Relaxed structures from a DFT study of interstitial F at the 90° Shockley partial in Si (Fd-3m)

They can include metastable forms and reference structures, such as a clean host or a free molecule. Learned potentials proposed many of the starting structures, and made any amorphous part.

The defect in the dipole's cell (FSi576, charge -1), relaxed in r2SCAN:
577
Lattice="18.8602 -18.9094 0.0129 21.0645 18.9094 -0.0214 0 0 15.3992" pbc="T T T"
Si 19.642 -16.149 0.017
Si 21.829 -15.347 0.019
Si 15.072 -12.999 0.014
Si 21.74 -12.99 0.014
Si 17.292 -12.204 0.017
Si 23.924 -12.158 0.013
Si 10.548 -9.871 0.016
Si 17.262 -9.839 0.013
Si 23.901 -9.816 0.009
Si 19.487 -9.055 0.013
Si 19.517 -6.696 0.014
Si 26.132 -6.691 -0.001
Si 8.259 -5.886 0.01
Si 15.069 -5.898 0.007
Si 21.742 -5.908 0.011
Si 28.34 -5.909 0.018
Si 21.846 -3.553 0.013
Si 28.37 -3.562 0.004
Si 15.168 -3.532 0.006
Si 3.68 -2.758 0.019
Si 17.442 -2.758 0.008
Si 24.075 -2.77 0.004
Si 17.736 -0.409 0.016
Si 1.084 0.396 0.027
Si 19.973 0.395 0
Si 20.259 2.745 0.01
Si 26.99 2.662 0.006
Si 34.019 2.705 0.008
Si 7.34 2.791 0.002
Si 13.743 2.893 0.018
Si 29.318 3.413 0.037
Si 22.509 3.538 0.01
Si 36.226 3.546 0.005
Si 15.953 3.603 0.009
Si 29.359 5.811 0.022
Si 16.016 5.938 0.011
Si 22.619 5.898 0.007
Si 31.605 6.636 -0.003
Si 18.227 6.708 0.005
Si 24.865 6.674 0.008
Si 24.892 9.041 0.004
Si 11.643 9.065 -0.01
Si 18.249 9.054 0.005
Si 13.851 9.822 0.025
Si 20.457 9.847 -0.001
Si 27.128 9.824 0.013
Si 20.422 12.203 -0.005
Si 27.103 12.2 0.001
Si 16.022 12.938 -0.012
Si 22.631 12.994 -0.006
Si 22.537 15.353 -0.009
Si 18.107 16.133 -0.013
Si 30.592 -2.851 0.14
Si 3.349 -0.398 0.08
Si 7.629 0.428 0.071
Si 13.829 12.153 0.056
Si 13.347 0.611 0.265
Si 31.132 -0.602 0.618
Si 11.133 0.616 1.256
Si 33.33 -0.604 1.646
Si 11.719 -3.426 1.807
Si 10.577 2.868 1.761
Si 16.328 -16.146 1.941
Si 18.527 -15.345 1.944
Si 18.425 -12.989 1.939
Si 25.025 -12.958 1.923
Si 13.895 -12.259 1.937
Si 20.631 -12.197 1.937
Si 13.892 -9.866 1.93
Si 20.599 -9.842 1.934
Si 27.188 -9.816 1.907
Si 16.132 -9.065 1.94
Si 29.405 -9.088 1.924
Si 9.43 -9.045 1.942
Si 22.807 -9.041 1.936
Si 29.398 -6.767 1.926
Si 16.166 -6.688 1.943
Si 22.836 -6.692 1.935
Si 9.435 -6.64 1.93
Si 18.412 -5.909 1.94
Si 25.051 -5.908 1.927
Si 11.686 -5.826 1.87
Si 25.14 -3.557 1.93
Si 4.834 -3.536 1.948
Si 18.516 -3.546 1.945
Si 33.746 -2.893 1.92
Si 20.766 -2.754 1.937
Si 14.056 -2.703 1.91
Si 21.015 -0.399 1.936
Si 27.573 -0.426 1.894
Si 23.269 0.393 1.9
Si 37.717 0.403 1.913
Si 23.608 2.741 1.932
Si 4.077 2.761 1.934
Si 16.966 2.752 1.939
Si 32.728 3.378 1.925
Si 19.192 3.543 1.937
Si 25.899 3.505 1.927
Si 6.227 3.609 1.905
Si 12.711 3.73 1.923
Si 32.719 5.794 1.918
Si 19.298 5.899 1.931
Si 25.98 5.875 1.933
Si 12.735 6.037 1.931
Si 14.951 6.736 1.936
Si 21.523 6.695 1.93
Si 8.343 6.771 1.863
Si 28.266 9.024 1.938
Si 14.955 9.062 1.945
Si 21.556 9.055 1.927
Si 17.154 9.845 1.929
Si 23.781 9.844 1.926
Si 17.119 12.188 1.925
Si 23.755 12.209 1.923
Si 19.31 12.987 1.921
Si 25.979 13.006 1.926
Si 19.214 15.338 1.912
Si 21.398 16.143 1.914
Si 21.086 18.502 1.925
Si 31.593 -6.008 2.014
Si 27.357 -2.785 1.953
Si 7.058 -2.707 1.956
Si 14.527 -0.374 2.011
Si 4.48 0.414 2
Si 16.745 0.398 1.965
Si 30.375 2.642 2.02
Si 28.248 6.624 1.957
Si 31.572 -3.683 2.071
Si 6.793 -0.34 2.107
Si 29.789 0.334 2.285
Si 11.232 -0.342 3.463
Si 34.254 0.333 3.662
Si 9.468 3.685 3.696
Si 26.091 -9.068 3.841
Si 12.775 -9.035 3.847
Si 12.791 -6.635 3.825
Si 10.659 -2.65 3.755
Si 24.287 -0.405 3.839
Si 36.567 -0.417 3.777
Si 1.107 0.404 3.845
Si 26.507 0.367 3.796
Si 33.985 2.7 3.822
Si 13.683 2.782 3.829
Si 36.209 3.529 3.833
Si 9.45 6.01 3.765
Si 18.238 9.036 3.85
Si 20.414 12.193 3.846
Si 27.146 12.25 3.846
Si 22.621 12.985 3.845
Si 22.521 15.341 3.838
Si 18.108 16.145 3.833
Si 19.65 -16.146 3.869
Si 21.834 -15.342 3.87
Si 15.064 -13.014 3.857
Si 21.736 -12.991 3.863
Si 17.288 -12.215 3.861
Si 23.927 -12.193 3.858
Si 10.546 -9.876 3.862
Si 17.263 -9.85 3.859
Si 23.892 -9.85 3.857
Si 19.488 -9.061 3.859
Si 19.522 -6.701 3.859
Si 26.094 -6.741 3.852
Si 28.31 -6.04 3.853
Si 15.053 -5.873 3.866
Si 21.747 -5.905 3.859
Si 8.322 -5.806 3.864
Si 28.327 -3.733 3.858
Si 34.816 -3.61 3.87
Si 15.126 -3.495 3.873
Si 21.849 -3.55 3.857
Si 8.31 -3.39 3.854
Si 3.657 -2.767 3.863
Si 24.076 -2.76 3.853
Si 17.418 -2.745 3.872
Si 3.337 -0.406 3.87
Si 17.709 -0.395 3.933
Si 13.428 0.425 3.903
Si 19.973 0.396 3.89
Si 20.265 2.747 3.863
Si 26.975 2.699 3.88
Si 7.295 2.893 3.857
Si 15.901 3.55 3.859
Si 22.515 3.541 3.855
Si 29.353 5.814 3.913
Si 15.994 5.901 3.859
Si 22.627 5.905 3.854
Si 31.606 6.628 3.852
Si 18.209 6.685 3.854
Si 24.872 6.691 3.852
Si 11.643 6.775 3.852
Si 11.638 9.095 3.856
Si 24.907 9.064 3.851
Si 13.857 9.816 3.875
Si 20.446 9.836 3.852
Si 27.15 9.857 3.855
Si 13.841 12.139 3.902
Si 16.019 12.956 3.858
Si 30.463 -2.872 4.009
Si 29.318 3.414 3.972
Si 7.704 0.603 4.123
Si 29.902 -0.618 4.502
Si 9.907 0.608 5.125
Si 27.697 -0.613 5.53
Si 10.445 2.852 5.629
Si 11.709 -3.437 5.74
Si 33.419 -0.431 5.698
Si 37.697 0.393 5.699
Si 8.357 6.75 5.715
Si 21.103 18.509 5.74
Si 16.3 -16.157 5.783
Si 18.508 -15.358 5.791
Si 18.414 -12.999 5.789
Si 25.024 -12.944 5.797
Si 13.939 -12.21 5.782
Si 20.622 -12.208 5.789
Si 20.589 -9.852 5.787
Si 13.915 -9.834 5.77
Si 27.195 -9.827 5.761
Si 9.429 -9.051 5.789
Si 22.797 -9.059 5.782
Si 29.401 -9.065 5.794
Si 16.15 -9.05 5.782
Si 16.181 -6.682 5.78
Si 22.82 -6.712 5.785
Si 29.398 -6.743 5.801
Si 9.433 -6.649 5.786
Si 31.603 -6.003 5.836
Si 18.426 -5.907 5.784
Si 25.03 -5.941 5.778
Si 11.68 -5.834 5.764
Si 4.819 -3.552 5.779
Si 25.093 -3.605 5.783
Si 18.533 -3.548 5.784
Si 27.304 -2.897 5.769
Si 20.783 -2.752 5.785
Si 33.705 -2.795 5.775
Si 7.028 -2.709 5.771
Si 14.016 -2.697 5.821
Si 21.06 -0.402 5.799
Si 4.32 0.408 5.821
Si 23.3 0.401 5.787
Si 16.95 2.747 5.789
Si 4.081 2.772 5.783
Si 23.598 2.752 5.787
Si 19.184 3.538 5.783
Si 25.874 3.526 5.788
Si 32.856 3.501 5.782
Si 6.237 3.631 5.801
Si 12.657 3.585 5.756
Si 12.702 5.931 5.763
Si 19.294 5.897 5.78
Si 25.971 5.893 5.783
Si 32.783 5.875 5.773
Si 14.917 6.691 5.783
Si 21.522 6.688 5.779
Si 28.229 6.659 5.809
Si 14.939 9.029 5.793
Si 21.555 9.049 5.775
Si 28.257 9.046 5.787
Si 17.145 9.815 5.775
Si 23.779 9.839 5.775
Si 17.122 12.157 5.768
Si 23.749 12.202 5.769
Si 19.307 12.986 5.768
Si 25.972 12.993 5.769
Si 19.218 15.344 5.76
Si 21.405 16.146 5.763
Si 31.578 -3.68 5.881
Si 6.528 -0.375 5.883
Si 16.579 0.406 5.854
Si 30.631 2.673 5.881
Si 14.259 -0.335 5.952
Si 31.231 0.363 6.148
Si 9.813 -0.373 7.31
Si 26.781 0.328 7.546
Si 10.408 -2.682 7.597
Si 34.516 0.367 7.593
Si 9.464 3.676 7.589
Si 9.441 5.999 7.643
Si 19.642 -16.15 7.716
Si 21.83 -15.348 7.718
Si 15.072 -12.998 7.713
Si 21.74 -12.99 7.714
Si 17.293 -12.203 7.716
Si 23.924 -12.16 7.713
Si 10.549 -9.869 7.716
Si 17.264 -9.837 7.713
Si 23.901 -9.818 7.71
Si 12.785 -9.055 7.697
Si 19.489 -9.052 7.713
Si 26.108 -9.036 7.687
Si 12.814 -6.669 7.675
Si 19.522 -6.691 7.714
Si 26.13 -6.696 7.704
Si 8.259 -5.885 7.709
Si 15.07 -5.898 7.707
Si 21.75 -5.901 7.712
Si 28.343 -5.931 7.723
Si 28.387 -3.586 7.733
Si 34.814 -3.634 7.673
Si 8.185 -3.511 7.698
Si 15.169 -3.531 7.707
Si 21.858 -3.541 7.714
Si 3.68 -2.758 7.718
Si 17.443 -2.758 7.709
Si 24.094 -2.753 7.709
Si 17.737 -0.408 7.718
Si 24.455 -0.409 7.652
Si 36.726 -0.411 7.658
Si 1.084 0.396 7.726
Si 19.976 0.396 7.704
Si 20.258 2.746 7.71
Si 27.022 2.691 7.674
Si 34.016 2.703 7.711
Si 7.34 2.791 7.702
Si 13.741 2.894 7.719
Si 29.334 3.423 7.744
Si 22.509 3.541 7.712
Si 36.225 3.546 7.701
Si 15.951 3.604 7.71
Si 29.362 5.822 7.72
Si 16.015 5.939 7.71
Si 22.618 5.9 7.707
Si 31.609 6.638 7.698
Si 11.645 6.742 7.684
Si 18.226 6.709 7.706
Si 24.861 6.681 7.709
Si 24.891 9.047 7.703
Si 11.642 9.064 7.693
Si 18.248 9.055 7.704
Si 13.853 9.815 7.718
Si 20.456 9.848 7.7
Si 27.128 9.828 7.713
Si 13.832 12.144 7.743
Si 20.422 12.204 7.695
Si 27.103 12.203 7.7
Si 16.023 12.939 7.683
Si 22.63 12.996 7.695
Si 22.537 15.354 7.691
Si 18.109 16.133 7.682
Si 30.604 -2.861 7.842
Si 3.349 -0.398 7.779
Si 7.629 0.428 7.771
Si 13.344 0.612 7.966
Si 31.139 -0.612 8.331
Si 11.132 0.617 8.957
Si 33.338 -0.611 9.352
Si 11.719 -3.425 9.506
Si 10.576 2.868 9.461
Si 16.327 -16.147 9.638
Si 18.526 -15.345 9.642
Si 18.425 -12.988 9.638
Si 25.025 -12.958 9.624
Si 13.897 -12.257 9.637
Si 20.632 -12.196 9.637
Si 13.894 -9.864 9.63
Si 20.601 -9.84 9.634
Si 27.187 -9.817 9.61
Si 16.134 -9.063 9.64
Si 29.403 -9.089 9.629
Si 9.431 -9.043 9.642
Si 22.809 -9.039 9.636
Si 29.396 -6.768 9.64
Si 16.169 -6.686 9.642
Si 22.84 -6.688 9.636
Si 9.435 -6.639 9.629
Si 18.416 -5.907 9.64
Si 25.056 -5.903 9.631
Si 11.687 -5.825 9.569
Si 25.152 -3.55 9.637
Si 4.834 -3.536 9.648
Si 18.522 -3.543 9.644
Si 33.759 -2.9 9.617
Si 20.775 -2.752 9.637
Si 14.056 -2.702 9.61
Si 21.05 -0.4 9.621
Si 27.623 -0.423 9.585
Si 23.325 0.387 9.581
Si 37.713 0.402 9.608
Si 23.622 2.739 9.624
Si 4.076 2.761 9.633
Si 16.966 2.754 9.639
Si 32.733 3.381 9.629
Si 19.193 3.544 9.637
Si 25.913 3.496 9.621
Si 6.227 3.609 9.605
Si 12.71 3.73 9.623
Si 32.723 5.797 9.62
Si 19.298 5.899 9.631
Si 25.987 5.87 9.62
Si 12.734 6.037 9.632
Si 14.95 6.737 9.636
Si 21.523 6.694 9.632
Si 8.342 6.77 9.563
Si 28.266 9.028 9.635
Si 14.954 9.064 9.644
Si 21.556 9.055 9.628
Si 17.154 9.845 9.628
Si 23.781 9.844 9.628
Si 17.118 12.188 9.623
Si 23.755 12.209 9.624
Si 19.31 12.988 9.62
Si 25.979 13.007 9.626
Si 19.213 15.338 9.61
Si 21.397 16.143 9.613
Si 21.083 18.502 9.622
Si 31.601 -6.035 9.703
Si 27.372 -2.78 9.665
Si 7.057 -2.707 9.656
Si 14.527 -0.373 9.71
Si 4.479 0.414 9.7
Si 16.744 0.4 9.664
Si 30.386 2.638 9.729
Si 28.251 6.63 9.657
Si 31.598 -3.72 9.755
Si 6.792 -0.34 9.806
Si 29.831 0.321 10.007
Si 11.232 -0.343 11.164
Si 34.258 0.332 11.369
Si 9.467 3.684 11.396
Si 26.091 -9.062 11.542
Si 12.777 -9.031 11.546
Si 12.793 -6.632 11.525
Si 10.658 -2.65 11.454
Si 24.309 -0.411 11.54
Si 36.568 -0.417 11.476
Si 1.104 0.404 11.544
Si 26.523 0.364 11.476
Si 33.989 2.701 11.527
Si 13.684 2.782 11.529
Si 36.211 3.529 11.532
Si 9.45 6.009 11.465
Si 24.879 6.677 11.55
Si 18.238 9.037 11.55
Si 24.91 9.054 11.548
Si 20.413 12.193 11.546
Si 27.146 12.248 11.546
Si 22.62 12.984 11.545
Si 22.519 15.341 11.539
Si 18.11 16.145 11.533
Si 19.648 -16.146 11.568
Si 21.833 -15.341 11.57
Si 15.065 -13.013 11.557
Si 21.736 -12.991 11.562
Si 17.288 -12.215 11.561
Si 23.927 -12.191 11.558
Si 10.55 -9.872 11.562
Si 17.264 -9.849 11.559
Si 23.893 -9.848 11.558
Si 19.489 -9.06 11.559
Si 19.524 -6.701 11.559
Si 26.097 -6.734 11.557
Si 28.306 -6.013 11.561
Si 15.055 -5.87 11.565
Si 21.748 -5.904 11.559
Si 8.322 -5.806 11.564
Si 28.336 -3.703 11.588
Si 21.857 -3.55 11.558
Si 34.822 -3.617 11.572
Si 15.128 -3.493 11.571
Si 8.31 -3.391 11.554
Si 3.655 -2.767 11.563
Si 24.085 -2.762 11.562
Si 17.421 -2.744 11.569
Si 3.335 -0.406 11.569
Si 17.72 -0.395 11.624
Si 13.428 0.424 11.602
Si 19.99 0.394 11.576
Si 20.272 2.745 11.558
Si 26.987 2.699 11.569
Si 7.294 2.893 11.557
Si 22.525 3.534 11.552
Si 15.901 3.552 11.559
Si 29.361 5.821 11.607
Si 15.993 5.904 11.56
Si 22.631 5.898 11.551
Si 31.611 6.636 11.553
Si 18.209 6.686 11.554
Si 11.642 6.775 11.553
Si 11.637 9.095 11.559
Si 13.858 9.814 11.577
Si 20.446 9.836 11.552
Si 27.151 9.855 11.555
Si 13.843 12.135 11.606
Si 16.022 12.951 11.557
Si 30.51 -2.92 11.681
Si 29.332 3.43 11.674
Si 7.703 0.603 11.823
Si 29.965 -0.705 12.161
Si 9.906 0.607 12.825
Si 27.782 -0.407 13.273
Si 10.445 2.851 13.328
Si 11.709 -3.437 13.439
Si 33.44 -0.443 13.407
Si 37.697 0.393 13.401
Si 8.357 6.751 13.415
Si 21.102 18.51 13.44
Si 16.3 -16.156 13.484
Si 18.507 -15.358 13.491
Si 18.414 -12.998 13.489
Si 25.024 -12.943 13.497
Si 13.943 -12.203 13.482
Si 20.623 -12.207 13.489
Si 20.591 -9.85 13.487
Si 13.918 -9.829 13.47
Si 27.195 -9.826 13.461
Si 9.428 -9.052 13.489
Si 22.798 -9.053 13.481
Si 29.399 -9.058 13.494
Si 16.152 -9.047 13.482
Si 9.433 -6.65 13.485
Si 16.182 -6.68 13.479
Si 22.826 -6.706 13.485
Si 29.396 -6.735 13.501
Si 31.606 -6.007 13.542
Si 18.426 -5.906 13.482
Si 25.034 -5.92 13.479
Si 11.68 -5.834 13.463
Si 4.818 -3.554 13.479
Si 25.134 -3.58 13.486
Si 18.533 -3.547 13.481
Si 20.783 -2.753 13.482
Si 27.319 -2.761 13.462
Si 33.714 -2.803 13.478
Si 7.027 -2.71 13.47
Si 14.017 -2.697 13.519
Si 21.06 -0.403 13.492
Si 4.319 0.407 13.52
Si 16.586 0.405 13.548
Si 23.297 0.395 13.483
Si 16.954 2.747 13.486
Si 23.604 2.745 13.486
Si 4.08 2.772 13.482
Si 19.189 3.536 13.479
Si 25.882 3.508 13.494
Si 32.863 3.513 13.483
Si 6.236 3.631 13.501
Si 12.658 3.584 13.455
Si 12.703 5.929 13.463
Si 19.296 5.895 13.478
Si 25.975 5.876 13.484
Si 32.79 5.883 13.473
Si 14.916 6.693 13.485
Si 21.525 6.685 13.476
Si 28.231 6.654 13.508
Si 14.938 9.032 13.498
Si 21.556 9.046 13.474
Si 28.258 9.04 13.486
Si 17.145 9.814 13.476
Si 23.781 9.832 13.473
Si 17.121 12.156 13.47
Si 23.75 12.197 13.467
Si 19.306 12.986 13.469
Si 25.972 12.991 13.469
Si 19.216 15.344 13.462
Si 21.404 16.146 13.464
Si 31.588 -3.687 13.587
Si 6.527 -0.375 13.582
Si 14.263 -0.335 13.648
F 28.552 1.145 13.574
Si 30.653 2.671 13.575
Si 31.261 0.353 13.81
Si 9.813 -0.374 15.01
Si 10.408 -2.682 15.296
Si 26.64 0.296 15.292
Si 34.526 0.37 15.297
Si 9.464 3.676 15.288
Si 9.442 5.999 15.342
Si 12.783 -9.055 15.397
Si 26.108 -9.031 15.386
Si 12.814 -6.67 15.375
Si 34.812 -3.637 15.381
Si 8.185 -3.512 15.398
Si 24.37 -0.429 15.391
Si 36.732 -0.411 15.364
Si 11.646 6.742 15.383
